Relaxed structures: Mg2PdO4

In Mg2PdO4, every Mg atom was replaced by Be, Ca, Sr or Ba. Each began in the structure of Mg2PdO4, and the atoms and the lattice relaxed within its symmetry.

Mg2PdO4 (Cmmm), relaxed in r2SCAN (our DFT code):
{"group": "Cmmm", "cell": {"a": 5.951, "b": 8.486, "c": 3.001}, "sites": [["Mg", "4e", 0.25, 0.25, 0], ["O", "4g", 0.2223, 0.5, 0], ["O", "4j", 0, 0.2635, 0.5], ["Pd", "2c", 0, 0.5, 0.5]]}

Mg2PdO4 (Cmmm), relaxed in LDA (our DFT code):
{"group": "Cmmm", "cell": {"a": 5.875, "b": 8.386, "c": 2.973}, "sites": [["Mg", "4e", 0.25, 0.25, 0], ["O", "4g", 0.2222, 0.5, 0], ["O", "4j", 0, 0.2632, 0.5], ["Pd", "2c", 0, 0.5, 0.5]]}

Mg2PdO4 (Cmmm), relaxed in r2SCAN+D3(BJ) (our DFT code):
{"group": "Cmmm", "cell": {"a": 5.914, "b": 8.447, "c": 2.991}, "sites": [["Mg", "4e", 0.25, 0.25, 0], ["O", "4g", 0.2241, 0.5, 0], ["O", "4j", 0, 0.2628, 0.5], ["Pd", "2c", 0, 0.5, 0.5]]}

Mg2PdO4 (Cmmm), relaxed in SCAN+rVV10 (VASP):
{"group": "Cmmm", "cell": {"a": 5.906, "b": 8.438, "c": 2.987}, "sites": [["Mg", "4e", 0.25, 0.25, 0], ["O", "4g", 0.2243, 0.5, 0], ["O", "4j", 0, 0.2628, 0.5], ["Pd", "2c", 0, 0.5, 0.5]]}

Be2PdO4 (Cmmm), unstable to distortion according to a learned potential, relaxed in PBEsol (VASP):
{"group": "Cmmm", "cell": {"a": 5.332, "b": 7.878, "c": 2.798}, "sites": [["Be", "4e", 0.25, 0.25, 0], ["O", "4g", 0.2453, 0, 0], ["O", "4j", 0, 0.2517, 0.5], ["Pd", "2c", 0, 0.5, 0.5]]}

Be2PdO4 (Cmmm), unstable to distortion according to a learned potential, relaxed in LDA (our DFT code):
{"group": "Cmmm", "cell": {"a": 5.267, "b": 7.804, "c": 2.771}, "sites": [["Be", "4e", 0.25, 0.25, 0], ["O", "4g", 0.2441, 0, 0], ["O", "4j", 0, 0.2516, 0.5], ["Pd", "2c", 0, 0.5, 0.5]]}

Be2PdO4 (Cmmm), unstable to distortion according to a learned potential, relaxed in r2SCAN+D3(BJ) (our DFT code):
{"group": "Cmmm", "cell": {"a": 5.316, "b": 7.88, "c": 2.79}, "sites": [["Be", "4e", 0.25, 0.25, 0], ["O", "4g", 0.2446, 0, 0], ["O", "4j", 0, 0.2521, 0.5], ["Pd", "2c", 0, 0.5, 0.5]]}

Be2PdO4 (Cmmm), unstable to distortion according to a learned potential, relaxed in SCAN+rVV10 (VASP):
{"group": "Cmmm", "cell": {"a": 5.324, "b": 7.889, "c": 2.797}, "sites": [["Be", "4e", 0.25, 0.25, 0], ["O", "4g", 0.2454, 0, 0], ["O", "4j", 0, 0.2524, 0.5], ["Pd", "2c", 0, 0.5, 0.5]]}

Ca2PdO4 (Cmmm), relaxed in r2SCAN (our DFT code):
{"group": "Cmmm", "cell": {"a": 6.787, "b": 9.198, "c": 3.2}, "sites": [["Ca", "4e", 0.25, 0.25, 0], ["O", "4g", 0.1888, 0.5, 0], ["O", "4j", 0, 0.2774, 0.5], ["Pd", "2c", 0, 0.5, 0.5]]}

Ca2PdO4 (Cmmm), relaxed in LDA (our DFT code):
{"group": "Cmmm", "cell": {"a": 6.665, "b": 9.049, "c": 3.157}, "sites": [["Ca", "4e", 0.25, 0.25, 0], ["O", "4g", 0.1887, 0.5, 0], ["O", "4j", 0, 0.2767, 0.5], ["Pd", "2c", 0, 0.5, 0.5]]}

Ca2PdO4 (Cmmm), relaxed in r2SCAN+D3(BJ) (our DFT code):
{"group": "Cmmm", "cell": {"a": 6.752, "b": 9.165, "c": 3.191}, "sites": [["Ca", "4e", 0.25, 0.25, 0], ["O", "4g", 0.1899, 0.5, 0], ["O", "4j", 0, 0.2769, 0.5], ["Pd", "2c", 0, 0.5, 0.5]]}

Ca2PdO4 (Cmmm), relaxed in SCAN+rVV10 (VASP):
{"group": "Cmmm", "cell": {"a": 6.786, "b": 9.182, "c": 3.187}, "sites": [["Ca", "4e", 0.25, 0.25, 0], ["O", "4g", 0.1889, 0.5, 0], ["O", "4j", 0, 0.2777, 0.5], ["Pd", "2c", 0, 0.5, 0.5]]}

Sr2PdO4 (Cmmm), relaxed in r2SCAN (our DFT code):
{"group": "Cmmm", "cell": {"a": 7.357, "b": 9.619, "c": 3.304}, "sites": [["O", "4g", 0.1715, 0.5, 0], ["O", "4j", 0, 0.2856, 0.5], ["Pd", "2c", 0, 0.5, 0.5], ["Sr", "4e", 0.25, 0.25, 0]]}

Sr2PdO4 (Cmmm), relaxed in LDA (our DFT code):
{"group": "Cmmm", "cell": {"a": 7.23, "b": 9.456, "c": 3.257}, "sites": [["O", "4g", 0.1709, 0.5, 0], ["O", "4j", 0, 0.285, 0.5], ["Pd", "2c", 0, 0.5, 0.5], ["Sr", "4e", 0.25, 0.25, 0]]}

Sr2PdO4 (Cmmm), relaxed in r2SCAN+D3(BJ) (our DFT code):
{"group": "Cmmm", "cell": {"a": 7.328, "b": 9.59, "c": 3.294}, "sites": [["O", "4g", 0.1722, 0.5, 0], ["O", "4j", 0, 0.2853, 0.5], ["Pd", "2c", 0, 0.5, 0.5], ["Sr", "4e", 0.25, 0.25, 0]]}

Sr2PdO4 (Cmmm), relaxed in SCAN+rVV10 (VASP):
{"group": "Cmmm", "cell": {"a": 7.343, "b": 9.602, "c": 3.294}, "sites": [["O", "4g", 0.1716, 0.5, 0], ["O", "4j", 0, 0.2859, 0.5], ["Pd", "2c", 0, 0.5, 0.5], ["Sr", "4e", 0.25, 0.25, 0]]}

Ba2PdO4 (Cmmm), relaxed in r2SCAN (our DFT code):
{"group": "Cmmm", "cell": {"a": 7.994, "b": 10.034, "c": 3.392}, "sites": [["Ba", "4e", 0.25, 0.25, 0], ["O", "4g", 0.1559, 0.5, 0], ["O", "4j", 0, 0.2938, 0.5], ["Pd", "2c", 0, 0.5, 0.5]]}

Ba2PdO4 (Cmmm), relaxed in PBEsol (VASP):
{"group": "Cmmm", "cell": {"a": 7.911, "b": 9.936, "c": 3.376}, "sites": [["Ba", "4e", 0.25, 0.25, 0], ["O", "4g", 0.1559, 0.5, 0], ["O", "4j", 0, 0.2924, 0.5], ["Pd", "2c", 0, 0.5, 0.5]]}

Ba2PdO4 (Cmmm), relaxed in LDA (our DFT code):
{"group": "Cmmm", "cell": {"a": 7.864, "b": 9.842, "c": 3.331}, "sites": [["Ba", "4e", 0.25, 0.25, 0], ["O", "4g", 0.155, 0.5, 0], ["O", "4j", 0, 0.2928, 0.5], ["Pd", "2c", 0, 0.5, 0.5]]}

Ba2PdO4 (Cmmm), relaxed in r2SCAN+D3(BJ) (our DFT code):
{"group": "Cmmm", "cell": {"a": 7.971, "b": 10.005, "c": 3.381}, "sites": [["Ba", "4e", 0.25, 0.25, 0], ["O", "4g", 0.1563, 0.5, 0], ["O", "4j", 0, 0.2936, 0.5], ["Pd", "2c", 0, 0.5, 0.5]]}

Ba2PdO4 (Cmmm), relaxed in SCAN+rVV10 (VASP):
{"group": "Cmmm", "cell": {"a": 7.976, "b": 9.989, "c": 3.374}, "sites": [["Ba", "4e", 0.25, 0.25, 0], ["O", "4g", 0.156, 0.5, 0], ["O", "4j", 0, 0.2937, 0.5], ["Pd", "2c", 0, 0.5, 0.5]]}

Ba2PdO4 (Cmmm), relaxed in WC (SIESTA):
{"group": "Cmmm", "cell": {"a": 7.922, "b": 9.98, "c": 3.411}, "sites": [["Ba", "4e", 0.25, 0.25, 0], ["O", "4g", 0.1561, 0.5, 0], ["O", "4j", 0, 0.2921, 0.5], ["Pd", "2c", 0, 0.5, 0.5]]}
